Relaxed structures from a DFT study of a vacancy of Te in free-standing monolayer 2H-WTe2

They can include metastable forms and reference structures, such as a clean host or a free molecule. Learned potentials proposed many of the starting structures, and made any amorphous part.

A slab (Te71W36, charge +1, net moment 3 μB), relaxed in rev-vdW-DF2:
107
Lattice="21.2486 0 0 -10.6243 18.4018 0 0 0 20" pbc="T T F"
Te 7.179 1.956 8.082
Te 17.783 2.082 8.096
Te -1.798 5.207 8.07
Te 3.512 8.306 8.082
Te -8.784 17.308 8.07
Te 8.924 17.426 8.096
Te 3.578 1.841 8.17
Te 10.66 2.037 8.227
Te 14.199 2.062 8.154
Te 8.777 5.076 8.186
Te 12.364 5.11 8.159
Te 1.612 5.244 8.17
Te 7.014 8.13 8.186
Te -3.568 8.218 8.167
Te 10.582 8.154 8.223
Te 14.14 8.175 8.166
Te -0.018 8.296 8.182
Te -5.322 11.24 8.196
Te 8.836 11.22 8.159
Te 12.379 11.225 8.166
Te -1.777 11.277 8.17
Te 1.772 11.314 8.169
Te 5.323 11.28 8.227
Te -7.062 14.27 8.167
Te -3.517 14.291 8.17
Te 0.037 14.334 8.201
Te 7.114 14.333 8.154
Te 3.575 14.351 8.156
Te -5.22 17.305 8.183
Te -1.711 17.346 8.169
Te 1.821 17.39 8.156
Te 5.105 4.992 8.3
Te 15.933 5.112 8.261
Te 10.623 14.309 8.261
Te 5.399 17.43 8.279
W 14.146 0.063 10
W 17.917 0.121 10
Te 0.342 2.242 10
W 5.474 2.749 10
W 8.808 3.029 10
W 15.995 2.971 10
W 12.462 3.096 10
W 19.199 3.35 10
W 2.995 3.774 10
W 6.992 6.081 10
W 10.579 6.065 10
W -3.472 6.2 10
W 14.085 6.156 10
W -0.191 6.27 10
W 3.347 6.433 10
W 5.257 9.181 10
W 8.771 9.196 10
W 12.396 9.202 10
W 15.909 9.185 10
W -1.81 9.252 10
W 1.802 9.282 10
W 10.603 12.187 10
W -3.532 12.273 10
W -0.002 12.28 10
W 3.52 12.338 10
W 7.142 12.312 10
W 14.139 12.252 10
W -5.287 15.275 10
W -1.762 15.327 10
W 5.357 15.287 10
W -8.762 15.362 10
W 1.837 15.373 10
W 8.8 15.434 10
W 10.73 18.018 10
W -7.06 18.169 10
W 0.05 18.348 10
W -3.455 18.389 10
Te 5.105 4.992 11.7
Te 15.933 5.112 11.739
Te 10.623 14.309 11.739
Te 5.399 17.43 11.721
Te 3.578 1.841 11.83
Te 10.66 2.037 11.773
Te 14.199 2.062 11.846
Te 8.777 5.076 11.814
Te 12.364 5.11 11.842
Te 1.612 5.245 11.83
Te 7.014 8.13 11.814
Te -3.568 8.218 11.833
Te 10.582 8.154 11.777
Te 14.14 8.175 11.834
Te -0.018 8.296 11.817
Te -5.322 11.24 11.804
Te 8.836 11.219 11.841
Te 12.379 11.225 11.834
Te -1.777 11.277 11.83
Te 1.772 11.314 11.831
Te 5.323 11.28 11.773
Te -7.062 14.27 11.833
Te -3.517 14.291 11.83
Te 0.037 14.334 11.799
Te 7.114 14.333 11.846
Te 3.575 14.351 11.844
Te -5.22 17.305 11.817
Te -1.711 17.346 11.831
Te 1.821 17.39 11.844
Te 7.179 1.956 11.917
Te 17.783 2.082 11.904
Te -1.798 5.208 11.93
Te 3.512 8.306 11.917
Te -8.784 17.308 11.93
Te 8.923 17.426 11.904

A slab (Te71W36), relaxed in rev-vdW-DF2:
107
Lattice="21.2486 0 0 -10.6243 18.4018 0 0 0 20" pbc="T T F"
Te 0 2.045 7.969
Te 3.504 2.08 8.319
Te 17.744 2.08 8.319
Te -1.783 5.061 8.319
Te 1.783 5.062 8.319
Te 5.319 5.115 8.343
Te 15.93 5.115 8.343
Te 0 8.174 8.321
Te 10.624 14.305 8.343
Te -8.903 17.394 8.319
Te -5.316 17.382 8.321
Te 5.316 17.382 8.321
Te 8.903 17.394 8.319
Te 7.075 2.052 8.363
Te 10.624 2.052 8.372
Te 14.174 2.052 8.363
Te 8.855 5.114 8.39
Te 12.394 5.114 8.391
Te -3.544 8.168 8.363
Te 3.544 8.168 8.362
Te 7.085 8.178 8.391
Te 10.624 8.178 8.384
Te 14.163 8.178 8.39
Te -5.318 11.242 8.372
Te -1.774 11.241 8.368
Te 1.774 11.241 8.368
Te 5.318 11.242 8.372
Te 8.855 11.243 8.39
Te 12.394 11.243 8.391
Te -7.093 14.316 8.363
Te -3.547 14.312 8.368
Te 0 14.313 8.356
Te 3.547 14.312 8.368
Te 7.093 14.316 8.363
Te -1.773 17.384 8.368
Te 1.773 17.384 8.368
W 0 0.275 10.03
W -1.532 2.929 10.03
W 1.533 2.93 10.03
W 3.511 0.017 10.101
W 17.737 0.017 10.101
W 0 6.099 10.101
W 7.052 0 10.166
W 10.624 0.01 10.182
W 14.196 0.001 10.166
W 5.279 3.084 10.155
W 8.847 3.058 10.191
W 12.402 3.058 10.191
W 15.969 3.084 10.155
W 3.54 6.097 10.155
W 7.063 6.122 10.194
W 10.624 6.143 10.206
W 14.186 6.122 10.194
W 17.709 6.097 10.155
W -5.301 9.199 10.191
W -1.756 9.174 10.166
W 1.756 9.174 10.165
W 5.301 9.199 10.191
W 8.861 9.197 10.206
W 12.388 9.196 10.206
W -7.078 12.279 10.191
W -3.55 12.263 10.182
W 0 12.272 10.176
W 3.55 12.263 10.182
W 7.079 12.278 10.191
W 10.624 12.291 10.193
W -1.767 15.333 10.176
W 1.767 15.333 10.176
W -5.328 15.361 10.166
W 5.328 15.361 10.166
W 8.885 15.355 10.155
W 12.364 15.355 10.155
Te 3.381 2.054 11.892
Te 17.868 2.054 11.892
Te -1.698 4.968 11.892
Te 1.698 4.968 11.892
Te -8.942 17.514 11.892
Te 8.942 17.514 11.892
Te 7.034 2.042 11.982
Te 10.624 2.042 12.007
Te 14.214 2.042 11.982
Te 5.28 5.093 12.001
Te 8.842 5.104 12.007
Te 12.407 5.104 12.007
Te 15.969 5.093 12.001
Te -3.515 8.138 11.982
Te 0 8.11 11.966
Te 3.515 8.138 11.982
Te 7.07 8.173 12.007
Te 10.624 8.179 12.031
Te 14.179 8.172 12.007
Te -5.31 11.247 12.007
Te -1.768 11.226 11.982
Te 1.768 11.226 11.982
Te 5.31 11.247 12.007
Te 8.852 11.26 12.007
Te 12.396 11.26 12.007
Te -3.557 14.325 11.982
Te 0 14.313 11.997
Te 3.557 14.325 11.982
Te 10.624 14.35 12.001
Te -7.105 14.356 11.982
Te 7.105 14.356 11.982
Te -5.371 17.414 11.966
Te -1.789 17.386 11.982
Te 1.789 17.386 11.982
Te 5.371 17.414 11.967

A slab (Te71W36, charge -1, net moment 1 μB), relaxed in rev-vdW-DF2:
107
Lattice="21.2486 0 0 -10.6243 18.4018 0 0 0 20" pbc="T T F"
Te 0.027 2.065 7.976
Te 3.543 2.072 8.278
Te 17.722 2.06 8.299
Te 1.795 5.095 8.286
Te 5.328 5.121 8.33
Te -0.006 8.171 8.32
Te -5.321 17.377 8.319
Te 5.3 17.372 8.318
Te 8.879 17.389 8.307
Te 7.083 2.049 8.357
Te 10.626 2.049 8.37
Te 14.171 2.048 8.361
Te -1.774 5.031 8.356
Te 8.861 5.115 8.383
Te 12.4 5.114 8.388
Te 15.939 5.11 8.353
Te -3.539 8.165 8.36
Te 3.545 8.177 8.356
Te 7.089 8.183 8.385
Te 10.63 8.182 8.388
Te 14.171 8.178 8.399
Te -5.318 11.242 8.38
Te -1.777 11.239 8.373
Te 1.769 11.24 8.364
Te 5.318 11.245 8.371
Te 8.858 11.249 8.389
Te 12.397 11.251 8.399
Te -7.093 14.322 8.359
Te -3.55 14.31 8.372
Te -0.006 14.309 8.356
Te 3.537 14.307 8.363
Te 7.089 14.316 8.36
Te 10.624 14.317 8.355
Te -8.927 17.42 8.36
Te -1.776 17.381 8.363
Te 1.764 17.379 8.362
W -0.115 0.306 10.046
W -1.581 2.816 10.039
W 1.625 2.968 9.986
W 3.536 0.044 10.099
W 17.712 0.007 10.1
W 5.285 3.086 10.14
W 0.031 6.107 10.101
W 3.548 6.104 10.14
W 10.619 0.004 10.178
W 8.849 3.06 10.185
W 12.403 3.058 10.189
W 15.972 3.065 10.154
W 7.072 6.126 10.184
W 10.628 6.139 10.203
W 14.186 6.116 10.196
W 17.708 6.109 10.159
W -5.288 9.197 10.197
W -1.759 9.173 10.169
W 1.753 9.178 10.161
W 5.303 9.2 10.185
W 8.861 9.201 10.203
W 12.393 9.2 10.209
W -7.074 12.291 10.197
W -3.549 12.264 10.187
W 0 12.269 10.176
W 3.543 12.262 10.179
W 7.079 12.28 10.189
W 10.621 12.294 10.196
W -1.769 15.335 10.176
W 1.762 15.33 10.173
W 12.376 15.35 10.159
W -5.331 15.359 10.169
W 5.314 15.351 10.162
W 8.867 15.364 10.155
W -3.57 18.396 10.16
W 3.556 18.395 10.161
Te 17.837 2.019 11.926
Te 3.398 2.068 11.892
Te -1.689 4.925 11.858
Te 1.722 4.968 11.883
Te -8.97 17.547 11.86
Te 8.898 17.507 11.922
Te 7.033 2.044 11.97
Te 10.623 2.04 11.999
Te 14.21 2.036 11.977
Te 5.286 5.096 11.984
Te 8.843 5.104 12.001
Te 12.408 5.101 12.007
Te 15.976 5.083 11.996
Te -3.508 8.134 11.995
Te 0.003 8.108 11.966
Te 3.516 8.136 11.973
Te 7.071 8.173 12
Te 10.625 8.179 12.024
Te 14.184 8.17 12.006
Te -5.309 11.248 12.009
Te -1.766 11.225 11.984
Te 1.766 11.223 11.981
Te 5.308 11.246 12
Te 8.851 11.262 12.007
Te 12.397 11.265 12.007
Te -3.557 14.327 11.983
Te -0.004 14.311 11.994
Te 3.547 14.319 11.98
Te -7.104 14.364 11.995
Te 7.096 14.355 11.98
Te 10.62 14.363 11.995
Te -5.372 17.417 11.965
Te -1.793 17.387 11.981
Te 1.78 17.382 11.98
Te 5.351 17.402 11.961

A slab (Te71W36, charge -2), relaxed in rev-vdW-DF2:
107
Lattice="21.2486 0 0 -10.6243 18.4018 0 0 0 20" pbc="T T F"
Te 0.041 2.069 7.964
Te 17.699 2.043 8.294
Te 3.554 2.082 8.282
Te 1.81 5.106 8.278
Te 5.339 5.127 8.332
Te -0.008 8.177 8.319
Te -5.321 17.375 8.321
Te 5.29 17.366 8.338
Te 8.848 17.371 8.298
Te 7.085 2.048 8.363
Te 10.626 2.05 8.389
Te 14.164 2.043 8.367
Te -1.759 4.998 8.406
Te 8.866 5.116 8.398
Te 12.406 5.114 8.404
Te 15.952 5.101 8.383
Te -3.534 8.166 8.363
Te 3.545 8.179 8.365
Te 7.093 8.186 8.397
Te 10.635 8.184 8.409
Te 14.179 8.178 8.42
Te -5.317 11.243 8.397
Te -1.778 11.238 8.389
Te 1.767 11.24 8.371
Te 5.317 11.244 8.389
Te 8.861 11.252 8.405
Te 12.402 11.256 8.418
Te -7.09 14.325 8.364
Te -3.553 14.312 8.387
Te -0.01 14.307 8.368
Te 3.53 14.303 8.372
Te 7.08 14.31 8.366
Te 10.623 14.33 8.383
Te -8.949 17.444 8.402
Te -1.778 17.38 8.373
Te 1.757 17.375 8.371
W 1.635 2.994 9.968
W 17.705 0 10.113
W 3.565 0.063 10.105
W 21.025 0.323 10.057
W 19.642 2.711 10.056
W 5.297 3.096 10.144
W 0.074 6.13 10.104
W 3.558 6.104 10.144
W 15.962 3.036 10.167
W 8.843 3.058 10.197
W 12.408 3.057 10.203
W -3.527 6.131 10.172
W 7.076 6.131 10.196
W 10.633 6.136 10.218
W 14.187 6.115 10.213
W -5.273 9.198 10.213
W -1.761 9.167 10.181
W 1.747 9.182 10.168
W 5.302 9.195 10.197
W 8.859 9.204 10.218
W 12.4 9.204 10.226
W -7.067 12.302 10.213
W -3.55 12.265 10.2
W 0.003 12.27 10.187
W 3.534 12.261 10.19
W 7.08 12.285 10.203
W 10.621 12.294 10.213
W -1.77 15.335 10.187
W 1.757 15.328 10.184
W 5.307 15.333 10.173
W -8.849 15.35 10.172
W -5.336 15.36 10.181
W 8.838 15.368 10.167
W -3.572 18.394 10.168
W -0.008 18.4 10.19
W 3.538 18.396 10.173
Te -1.663 4.893 11.83
Te -8.992 17.579 11.835
Te 3.393 2.085 11.89
Te 1.731 4.966 11.895
Te 7.028 2.041 11.982
Te 10.62 2.039 12.007
Te 14.202 2.028 11.998
Te 17.811 1.998 11.965
Te 5.291 5.099 11.993
Te 8.844 5.102 12.013
Te 12.413 5.099 12.023
Te 15.992 5.073 11.996
Te -3.499 8.135 12.02
Te 0.006 8.109 11.979
Te 3.51 8.133 11.979
Te 7.07 8.174 12.014
Te 10.628 8.18 12.036
Te 14.193 8.171 12.019
Te -5.306 11.25 12.024
Te -1.764 11.223 11.992
Te 1.764 11.219 11.993
Te 5.305 11.244 12.007
Te 8.851 11.266 12.021
Te 12.402 11.272 12.021
Te -3.559 14.331 11.994
Te -0.007 14.309 12.005
Te 3.539 14.315 11.993
Te -7.099 14.371 12.019
Te 7.086 14.35 12
Te 10.619 14.378 11.995
Te -5.373 17.421 11.978
Te -1.798 17.388 11.991
Te 1.771 17.377 11.994
Te 5.338 17.394 11.965
Te 8.865 17.49 11.961
